Relaxed structures from a DFT study of Be on B's site at the coherent twin boundary on (111) in BN (F-43m)

They can include metastable forms and reference structures, such as a clean host or a free molecule. Learned potentials proposed many of the starting structures, and made any amorphous part.

A guest at one site (B191BeN192, charge -1), relaxed in r2SCAN:
384
Lattice="7.6573 -4.4209 0 0 8.8419 0 0 0 33.382" pbc="T T T"
N 6.365 -2.205 1.534
N 2.552 -0.08 1.507
N 0.005 0.003 1.533
N 5.1 0.003 1.533
N 7.645 0.011 1.534
N 6.397 2.216 1.534
N 1.207 2.25 1.507
N 3.898 2.25 1.507
N 2.552 4.415 1.533
N 5.118 4.432 1.534
N 1.273 6.614 1.534
N 3.832 6.614 1.534
B 1.294 -0.743 2.044
B 3.811 -0.743 2.044
B 0.004 1.491 2.044
B 5.101 1.491 2.044
B 1.263 3.672 2.044
B 3.842 3.672 2.044
B 5.105 -2.947 2.051
B 6.371 -0.731 2.051
Be 2.552 1.473 2.058
B 6.391 3.689 2.051
B 0 5.894 2.051
B 2.552 5.883 2.051
N 5.105 -2.947 3.624
N 1.279 -0.738 3.624
N 3.825 -0.738 3.624
N 6.377 -0.735 3.623
N 0.001 1.477 3.624
N 5.104 1.477 3.624
N 1.274 3.682 3.624
N 3.831 3.682 3.624
N 6.385 3.686 3.623
N 0 5.894 3.624
N 2.552 5.89 3.623
N 2.552 1.473 3.711
B 6.386 -3.681 4.136
B 2.552 -1.473 4.135
B 5.1 -1.471 4.136
B 1.291 0.745 4.148
B 3.813 0.745 4.148
B 6.376 0.74 4.136
B 0.001 2.946 4.135
B 2.552 2.93 4.148
B 5.104 2.946 4.135
B 1.276 5.152 4.136
B 3.829 5.152 4.136
B 0.005 7.371 4.136
N 6.381 -3.684 5.714
N 5.105 -1.474 5.714
N 1.269 0.732 5.73
N 3.836 0.732 5.73
N 6.381 0.737 5.714
N -0.001 2.947 5.714
N 5.106 2.947 5.714
N 2.552 2.956 5.73
N 1.276 5.158 5.714
N 3.829 5.158 5.714
N 0 7.368 5.714
N 2.552 7.367 5.714
B 3.829 -2.211 6.224
B 6.381 -2.211 6.224
B 0 0 6.23
B 2.552 0 6.231
B 5.105 0 6.23
B 1.277 2.21 6.231
B 3.828 2.21 6.231
B 6.381 2.21 6.224
B 0 4.421 6.224
B 2.552 4.421 6.23
B 5.105 4.421 6.224
B 1.276 6.631 6.224
N 3.829 -2.21 7.801
N 6.381 -2.211 7.801
N 2.552 -0.001 7.806
N 5.107 -0.002 7.805
N 1.275 2.211 7.806
N 3.83 2.211 7.806
N 6.381 2.21 7.801
N 0 4.421 7.801
N 2.552 4.424 7.805
N 5.105 4.421 7.801
N 7.655 4.419 7.805
N 1.276 6.631 7.801
B 5.105 -2.947 8.318
B 1.276 -0.737 8.32
B 3.829 -0.737 8.32
B 6.382 -0.737 8.319
B -0.001 1.473 8.32
B 2.552 1.473 8.32
B 5.105 1.473 8.32
B 1.276 3.685 8.32
B 3.829 3.685 8.32
B 6.38 3.683 8.319
B 0 5.894 8.318
B 2.552 5.895 8.319
N 5.105 -2.947 9.905
N 1.276 -0.737 9.906
N 3.829 -0.737 9.906
N 6.382 -0.737 9.906
N 0 1.473 9.906
N 2.552 1.473 9.906
N 5.105 1.473 9.906
N 1.276 3.684 9.906
N 3.829 3.684 9.906
N 6.38 3.683 9.906
N 0 5.894 9.905
N 2.552 5.895 9.906
B 3.829 -2.211 10.422
B 6.381 -2.211 10.422
B 0 0 10.422
B 2.552 0 10.422
B 5.105 0 10.422
B 1.276 2.21 10.422
B 3.829 2.21 10.422
B 6.381 2.21 10.422
B 0 4.421 10.422
B 2.552 4.421 10.422
B 5.105 4.421 10.422
B 1.276 6.631 10.422
N 3.829 -2.211 11.992
N 6.381 -2.211 11.992
N 0 0 11.992
N 2.552 0 11.992
N 5.105 0 11.992
N 1.276 2.21 11.992
N 3.829 2.21 11.992
N 6.381 2.21 11.992
N 0 4.421 11.992
N 2.552 4.421 11.992
N 5.105 4.421 11.992
N 1.276 6.631 11.992
B 6.381 -3.684 12.508
B 2.552 -1.474 12.507
B 5.105 -1.474 12.508
B 1.276 0.737 12.507
B 3.829 0.737 12.507
B 6.381 0.737 12.508
B 0 2.947 12.507
B 2.552 2.947 12.507
B 5.105 2.947 12.507
B 1.276 5.158 12.508
B 3.829 5.158 12.508
B 0 7.368 12.508
N 6.381 -3.684 14.076
N 2.552 -1.474 14.076
N 5.105 -1.474 14.076
N 1.276 0.737 14.076
N 3.829 0.737 14.076
N 6.381 0.737 14.076
N 0 2.947 14.076
N 2.552 2.947 14.076
N 5.105 2.947 14.076
N 1.276 5.158 14.076
N 3.829 5.158 14.076
N 0 7.368 14.076
B 5.105 -2.947 14.593
B 1.276 -0.737 14.593
B 3.829 -0.737 14.593
B 6.381 -0.737 14.593
B 0 1.473 14.593
B 2.552 1.473 14.593
B 5.105 1.473 14.593
B 1.276 3.684 14.593
B 3.829 3.684 14.593
B 6.381 3.684 14.593
B 0 5.894 14.593
B 2.552 5.894 14.593
N 5.105 -2.947 16.16
N 1.276 -0.737 16.16
N 3.829 -0.737 16.16
N 6.381 -0.737 16.16
N 0 1.473 16.16
N 2.552 1.473 16.16
N 5.105 1.473 16.16
N 1.276 3.684 16.16
N 3.829 3.684 16.16
N 6.381 3.684 16.16
N 0 5.894 16.16
N 2.552 5.894 16.16
B 3.829 -2.211 16.679
B 6.381 -2.211 16.679
B 0 0 16.679
B 2.552 0 16.679
B 5.105 0 16.679
B 1.276 2.21 16.679
B 3.829 2.21 16.679
B 6.381 2.21 16.679
B 0 4.421 16.679
B 2.552 4.421 16.679
B 5.105 4.421 16.679
B 1.276 6.631 16.679
N 3.829 -2.211 18.243
N 6.381 -2.211 18.243
N 0 0 18.243
N 2.552 0 18.243
N 5.105 0 18.243
N 1.276 2.21 18.243
N 3.829 2.21 18.243
N 6.381 2.21 18.243
N 0 4.421 18.243
N 2.552 4.421 18.243
N 5.105 4.421 18.243
N 1.276 6.631 18.243
B 6.381 -3.684 18.763
B 2.552 -1.474 18.763
B 5.105 -1.474 18.763
B 1.276 0.737 18.763
B 3.829 0.737 18.763
B 6.381 0.737 18.763
B 0 2.947 18.763
B 2.552 2.947 18.763
B 5.105 2.947 18.763
B 1.276 5.158 18.763
B 3.829 5.158 18.763
B 0 7.368 18.763
N 6.381 -3.684 20.325
N 2.552 -1.474 20.325
N 5.105 -1.474 20.325
N 1.276 0.737 20.325
N 3.829 0.737 20.325
N 6.381 0.737 20.325
N 0 2.947 20.325
N 2.552 2.947 20.325
N 5.105 2.947 20.325
N 1.276 5.158 20.325
N 3.829 5.158 20.325
N 0 7.368 20.325
B 5.105 -2.947 20.848
B 1.276 -0.737 20.848
B 3.829 -0.737 20.848
B 6.381 -0.737 20.848
B 0 1.473 20.848
B 2.552 1.473 20.848
B 5.105 1.473 20.848
B 1.276 3.684 20.848
B 3.829 3.684 20.848
B 6.381 3.684 20.848
B 0 5.894 20.848
B 2.552 5.894 20.848
N 5.105 -2.947 22.407
N 1.276 -0.737 22.407
N 3.829 -0.737 22.407
N 6.381 -0.737 22.407
N 0 1.473 22.407
N 2.552 1.473 22.407
N 5.105 1.473 22.407
N 1.276 3.684 22.407
N 3.829 3.684 22.407
N 6.381 3.684 22.407
N 0 5.894 22.407
N 2.552 5.894 22.407
B 3.829 -2.211 22.931
B 6.381 -2.211 22.931
B 0 0 22.931
B 2.552 0 22.931
B 5.105 0 22.931
B 1.276 2.21 22.931
B 3.829 2.21 22.931
B 6.381 2.21 22.931
B 0 4.421 22.931
B 2.552 4.421 22.931
B 5.105 4.421 22.931
B 1.276 6.631 22.931
N 3.829 -2.211 24.488
N 6.381 -2.211 24.488
N 0 0 24.488
N 2.552 0 24.488
N 5.105 0 24.488
N 1.276 2.21 24.488
N 3.829 2.21 24.488
N 6.381 2.21 24.488
N 0 4.421 24.488
N 2.552 4.421 24.488
N 5.105 4.421 24.488
N 1.276 6.631 24.488
B 6.381 -3.684 25.018
B 2.552 -1.474 25.018
B 5.105 -1.474 25.018
B 1.276 0.737 25.018
B 3.829 0.737 25.018
B 6.381 0.737 25.018
B 0 2.947 25.018
B 2.552 2.947 25.018
B 5.105 2.947 25.018
B 1.276 5.158 25.018
B 3.829 5.158 25.018
B 0 7.368 25.018
N 6.381 -3.684 26.586
N 2.552 -1.474 26.586
N 5.105 -1.474 26.586
N 1.276 0.737 26.586
N 3.829 0.737 26.586
N 6.381 0.737 26.586
N 0 2.947 26.586
N 2.552 2.947 26.586
N 5.105 2.947 26.586
N 1.276 5.158 26.586
N 3.829 5.158 26.586
N 0 7.368 26.586
B 3.829 -2.211 27.116
B 6.381 -2.211 27.116
B 0 0 27.116
B 2.552 0 27.117
B 5.105 0 27.116
B 1.276 2.21 27.117
B 3.829 2.21 27.117
B 6.381 2.21 27.116
B 0 4.421 27.116
B 2.552 4.42 27.116
B 5.105 4.421 27.116
B 1.276 6.631 27.116
N 3.829 -2.211 28.668
N 6.381 -2.211 28.668
N 0.001 0 28.667
N 2.552 0 28.669
N 5.104 0 28.667
N 1.276 2.21 28.669
N 3.828 2.21 28.669
N 6.381 2.21 28.668
N 0 4.421 28.668
N 2.552 4.42 28.667
N 5.105 4.421 28.668
N 1.276 6.631 28.668
B 5.105 -2.947 29.198
B 1.277 -0.737 29.198
B 3.828 -0.737 29.198
B 6.38 -0.736 29.197
B 0.001 1.474 29.198
B 2.552 1.473 29.2
B 5.104 1.474 29.198
B 1.276 3.683 29.198
B 3.829 3.683 29.198
B 6.383 3.685 29.197
B 0 5.894 29.198
B 2.552 5.893 29.197
N 5.105 -2.947 30.749
N 1.277 -0.737 30.749
N 3.828 -0.737 30.749
N 6.378 -0.735 30.746
N 0 1.474 30.749
N 5.105 1.474 30.749
N 1.275 3.683 30.749
N 3.829 3.683 30.749
N 6.384 3.686 30.746
N 0 5.894 30.749
N 2.552 5.891 30.746
N 2.552 1.473 30.752
B 6.383 -3.683 31.278
B 5.103 -1.473 31.278
B 7.653 -1.471 31.277
B 1.277 0.737 31.285
B 3.828 0.737 31.285
B 6.379 0.738 31.278
B 2.552 2.946 31.285
B 5.109 2.95 31.277
B 1.276 5.155 31.278
B 3.829 5.155 31.278
B 0.002 7.369 31.278
B 2.552 7.363 31.277
N 6.383 -3.681 32.83
N 5.101 -1.474 32.83
N 7.646 -1.467 32.819
N 1.275 0.736 32.834
N 3.83 0.736 32.834
N 6.379 0.74 32.83
N 2.552 2.948 32.834
N 5.116 2.954 32.819
N 1.274 5.154 32.83
N 3.831 5.154 32.83
N 0.004 7.368 32.83
N 2.552 7.355 32.819
B 6.377 -2.206 33.357
B 0.006 0.003 33.361
B 2.552 -0.014 33.372
B 5.099 0.003 33.361
B 7.651 0.001 33.357
B 1.264 2.217 33.372
B 3.841 2.217 33.372
B 6.385 2.215 33.357
B 2.552 4.414 33.361
B 5.111 4.422 33.357
B 1.278 6.626 33.357
B 3.827 6.626 33.357

A guest at one site (B191BeN192, charge -1), relaxed in r2SCAN:
384
Lattice="7.6573 -4.4209 0 0 8.8419 0 0 0 33.382" pbc="T T T"
N 3.825 -2.208 1.538
N 6.379 -2.212 1.539
N 2.552 0.004 1.539
N 5.105 0 1.539
N 1.279 2.209 1.539
N 3.833 2.213 1.538
N 6.385 2.21 1.539
N 0 4.417 1.538
N 2.553 4.421 1.539
N 5.106 4.425 1.539
N 1.273 6.631 1.539
N 0 0 1.627
B 5.106 -2.948 2.051
B 1.261 -0.728 2.063
B 3.824 -0.733 2.051
B 6.381 -0.742 2.051
B 0 1.456 2.063
B 2.552 1.473 2.051
B 5.11 1.477 2.051
B 1.277 3.679 2.051
B 3.834 3.688 2.051
B 6.397 3.693 2.063
B 0 5.896 2.051
B 2.548 5.898 2.051
N 5.104 -2.947 3.629
N 1.284 -0.741 3.645
N 3.829 -0.736 3.629
N 6.381 -0.736 3.629
N 0 1.483 3.645
N 2.553 1.474 3.629
N 5.105 1.474 3.629
N 1.277 3.685 3.629
N 3.829 3.684 3.629
N 6.374 3.68 3.645
N 0 5.894 3.629
N 2.553 5.895 3.629
B 6.382 -3.684 4.146
B 2.553 -1.473 4.146
B 5.105 -1.473 4.14
B 1.276 0.737 4.146
B 3.829 0.737 4.14
B 6.381 0.737 4.14
B 0 2.948 4.146
B 2.553 2.948 4.14
B 5.105 2.948 4.146
B 1.276 5.158 4.14
B 3.829 5.158 4.14
B 0 7.369 4.146
N 6.38 -3.683 5.722
N 2.555 -1.475 5.721
N 5.105 -1.473 5.717
N 1.278 0.738 5.722
N 3.829 0.737 5.717
N 6.381 0.737 5.717
N 2.552 2.948 5.717
N 5.103 2.946 5.721
N 0 2.951 5.721
N 1.277 5.158 5.717
N 3.829 5.158 5.717
N 0 7.367 5.722
B 3.83 -2.211 6.231
B 6.381 -2.209 6.231
B 0 0 6.232
B 2.553 0 6.231
B 5.105 0 6.229
B 1.276 2.212 6.231
B 3.828 2.21 6.231
B 6.381 2.211 6.231
B 0 4.422 6.231
B 2.553 4.421 6.229
B 5.105 4.421 6.231
B 1.277 6.632 6.231
N 3.83 -2.211 7.804
N 6.381 -2.21 7.804
N 0 0 7.805
N 2.553 0 7.804
N 5.105 0 7.803
N 1.277 2.211 7.804
N 3.828 2.21 7.804
N 6.381 2.211 7.804
N 0 4.422 7.804
N 2.553 4.421 7.803
N 5.105 4.421 7.804
N 1.277 6.631 7.804
B 5.105 -2.947 8.322
B 1.277 -0.737 8.322
B 3.829 -0.737 8.322
B 6.381 -0.736 8.322
B 0 1.474 8.322
B 2.553 1.474 8.322
B 5.105 1.474 8.322
B 1.276 3.685 8.322
B 3.829 3.684 8.322
B 6.381 3.684 8.322
B 0 5.895 8.322
B 2.553 5.895 8.322
N 5.105 -2.947 9.906
N 1.277 -0.736 9.906
N 3.829 -0.736 9.906
N 6.381 -0.736 9.906
N 0 1.474 9.906
N 2.553 1.474 9.906
N 5.105 1.474 9.906
N 1.276 3.685 9.906
N 3.829 3.684 9.906
N 6.381 3.684 9.906
N 0 5.895 9.906
N 2.553 5.895 9.906
B 3.829 -2.21 10.424
B 6.381 -2.21 10.424
B 0 0 10.424
B 2.553 0 10.424
B 5.105 0 10.424
B 1.276 2.211 10.424
B 3.829 2.211 10.424
B 6.381 2.211 10.424
B 0 4.421 10.424
B 2.553 4.421 10.424
B 5.105 4.421 10.424
B 1.277 6.632 10.424
N 3.829 -2.21 11.992
N 6.381 -2.21 11.992
N 0 0 11.992
N 2.553 0 11.992
N 5.105 0 11.992
N 1.276 2.211 11.992
N 3.829 2.211 11.992
N 6.381 2.211 11.992
N 0 4.421 11.992
N 2.553 4.421 11.992
N 5.105 4.421 11.992
N 1.277 6.632 11.992
B 6.381 -3.684 12.509
B 2.553 -1.473 12.509
B 5.105 -1.473 12.509
B 1.276 0.737 12.509
B 3.829 0.737 12.509
B 6.381 0.737 12.509
B 0 2.948 12.509
B 2.553 2.948 12.509
B 5.105 2.948 12.509
B 1.276 5.158 12.509
B 3.829 5.158 12.509
B 0 7.369 12.509
N 6.381 -3.684 14.076
N 2.553 -1.473 14.076
N 5.105 -1.473 14.076
N 1.276 0.737 14.076
N 3.829 0.737 14.076
N 6.381 0.737 14.076
N 0 2.948 14.076
N 2.553 2.948 14.076
N 5.105 2.948 14.076
N 1.276 5.158 14.076
N 3.829 5.158 14.076
N 0 7.369 14.076
B 5.105 -2.947 14.595
B 1.276 -0.736 14.595
B 3.829 -0.736 14.595
B 6.381 -0.736 14.595
B 0 1.474 14.595
B 2.553 1.474 14.595
B 5.105 1.474 14.595
B 1.276 3.685 14.595
B 3.829 3.685 14.595
B 6.381 3.685 14.595
B 0 5.895 14.595
B 2.553 5.895 14.595
N 5.105 -2.947 16.159
N 1.276 -0.736 16.159
N 3.829 -0.736 16.159
N 6.381 -0.736 16.159
N 0 1.474 16.159
N 2.553 1.474 16.159
N 5.105 1.474 16.159
N 1.276 3.685 16.159
N 3.829 3.685 16.159
N 6.381 3.685 16.159
N 0 5.895 16.159
N 2.553 5.895 16.159
B 3.829 -2.21 16.679
B 6.381 -2.21 16.679
B 0 0 16.679
B 2.553 0 16.679
B 5.105 0 16.679
B 1.276 2.211 16.679
B 3.829 2.211 16.679
B 6.381 2.211 16.679
B 0 4.421 16.679
B 2.553 4.421 16.679
B 5.105 4.421 16.679
B 1.276 6.632 16.679
N 3.829 -2.21 18.241
N 6.381 -2.21 18.241
N 0 0 18.241
N 2.553 0 18.241
N 5.105 0 18.241
N 1.276 2.211 18.241
N 3.829 2.211 18.241
N 6.381 2.211 18.241
N 0 4.421 18.241
N 2.553 4.421 18.241
N 5.105 4.421 18.241
N 1.276 6.632 18.241
B 6.381 -3.684 18.764
B 2.553 -1.473 18.764
B 5.105 -1.473 18.764
B 1.276 0.737 18.764
B 3.829 0.737 18.764
B 6.381 0.737 18.764
B 0 2.948 18.764
B 2.553 2.948 18.764
B 5.105 2.948 18.764
B 1.276 5.158 18.764
B 3.829 5.158 18.764
B 0 7.369 18.764
N 6.381 -3.684 20.323
N 2.553 -1.473 20.323
N 5.105 -1.473 20.323
N 1.276 0.737 20.323
N 3.829 0.737 20.323
N 6.381 0.737 20.323
N 0 2.948 20.323
N 2.553 2.948 20.323
N 5.105 2.948 20.323
N 1.276 5.158 20.323
N 3.829 5.158 20.323
N 0 7.369 20.323
B 5.105 -2.947 20.847
B 1.276 -0.736 20.847
B 3.829 -0.736 20.847
B 6.381 -0.736 20.847
B 0 1.474 20.847
B 2.553 1.474 20.847
B 5.105 1.474 20.847
B 1.276 3.685 20.847
B 3.829 3.685 20.847
B 6.381 3.685 20.847
B 0 5.895 20.847
B 2.553 5.895 20.847
N 5.105 -2.947 22.405
N 1.276 -0.736 22.405
N 3.829 -0.736 22.405
N 6.381 -0.736 22.405
N 0 1.474 22.405
N 2.553 1.474 22.405
N 5.105 1.474 22.405
N 1.276 3.685 22.405
N 3.829 3.685 22.405
N 6.381 3.685 22.405
N 0 5.895 22.405
N 2.553 5.895 22.405
B 3.829 -2.21 22.93
B 6.381 -2.21 22.93
B 0 0 22.93
B 2.553 0.001 22.93
B 5.105 0 22.93
B 1.276 2.211 22.93
B 3.829 2.211 22.93
B 6.381 2.211 22.93
B 0 4.421 22.93
B 2.553 4.421 22.93
B 5.105 4.421 22.93
B 1.276 6.632 22.93
N 3.829 -2.21 24.485
N 6.381 -2.21 24.485
N 0 0 24.485
N 2.553 0.001 24.485
N 5.105 0 24.485
N 1.277 2.211 24.485
N 3.829 2.211 24.485
N 6.381 2.211 24.485
N 0 4.421 24.485
N 2.553 4.421 24.485
N 5.105 4.421 24.485
N 1.276 6.632 24.485
B 6.381 -3.684 25.017
B 2.552 -1.473 25.017
B 5.105 -1.473 25.017
B 1.276 0.737 25.017
B 3.829 0.737 25.017
B 6.381 0.737 25.017
B 0 2.947 25.017
B 2.553 2.948 25.017
B 5.105 2.948 25.017
B 1.276 5.158 25.017
B 3.829 5.158 25.017
B 0 7.369 25.017
N 6.381 -3.684 26.583
N 2.552 -1.473 26.581
N 5.105 -1.473 26.582
N 1.276 0.737 26.583
N 3.829 0.737 26.582
N 6.381 0.737 26.582
N 0 2.947 26.581
N 2.553 2.948 26.582
N 5.106 2.948 26.581
N 1.276 5.158 26.582
N 3.829 5.158 26.582
N 0 7.369 26.583
B 3.827 -2.209 27.113
B 6.381 -2.211 27.115
B 0 0 27.117
B 2.552 0.001 27.115
B 5.105 0 27.114
B 1.276 2.21 27.115
B 3.83 2.212 27.113
B 6.382 2.211 27.115
B 0 4.42 27.113
B 2.553 4.421 27.114
B 5.106 4.421 27.115
B 1.276 6.632 27.115
N 3.826 -2.208 28.662
N 6.381 -2.211 28.664
N 0 0 28.668
N 2.553 0.001 28.664
N 5.105 0 28.665
N 1.277 2.21 28.664
N 3.832 2.213 28.662
N 6.382 2.21 28.664
N 0 4.417 28.662
N 2.553 4.421 28.665
N 5.105 4.422 28.664
N 1.276 6.631 28.664
B 5.1 -2.944 29.192
B 1.276 -0.736 29.201
B 3.827 -0.735 29.194
B 6.381 -0.739 29.194
B 0 1.473 29.201
B 2.557 1.477 29.192
B 5.107 1.475 29.194
B 1.277 3.682 29.194
B 3.831 3.686 29.194
B 6.382 3.685 29.201
B 0 5.89 29.192
B 2.55 5.896 29.194
N 5.094 -2.94 30.734
N 1.277 -0.737 30.75
N 3.827 -0.733 30.746
N 6.38 -0.74 30.746
N 0 1.475 30.75
N 2.564 1.481 30.734
N 5.109 1.474 30.746
N 1.278 3.681 30.746
N 3.831 3.688 30.746
N 6.38 3.684 30.75
N 0 5.882 30.734
N 2.549 5.895 30.746
B 6.369 -3.677 31.288
B 2.547 -1.47 31.276
B 5.099 -1.472 31.272
B 1.289 0.744 31.288
B 3.833 0.742 31.273
B 6.383 0.731 31.272
B 0 2.941 31.276
B 2.559 2.949 31.272
B 5.111 2.951 31.276
B 1.274 5.152 31.272
B 3.825 5.163 31.272
B 0 7.354 31.288
N 6.312 -3.644 32.805
N 2.548 -1.47 32.83
N 5.092 -1.462 32.831
N 3.845 0.742 32.831
N 6.378 0.72 32.831
N 1.346 0.777 32.805
N 0 2.942 32.83
N 2.565 2.959 32.831
N 5.11 2.951 32.83
N 1.28 5.141 32.831
N 3.813 5.163 32.831
N 0 7.288 32.805
B 3.819 -2.205 33.349
B 6.368 -2.222 33.341
B 2.549 0.018 33.341
B 5.105 0 33.348
B 1.29 2.199 33.341
B 3.839 2.216 33.349
B 6.399 2.205 33.341
B 0 4.41 33.349
B 2.553 4.421 33.348
B 5.109 4.439 33.341
B 1.259 6.626 33.341
Be 0 0 33.355
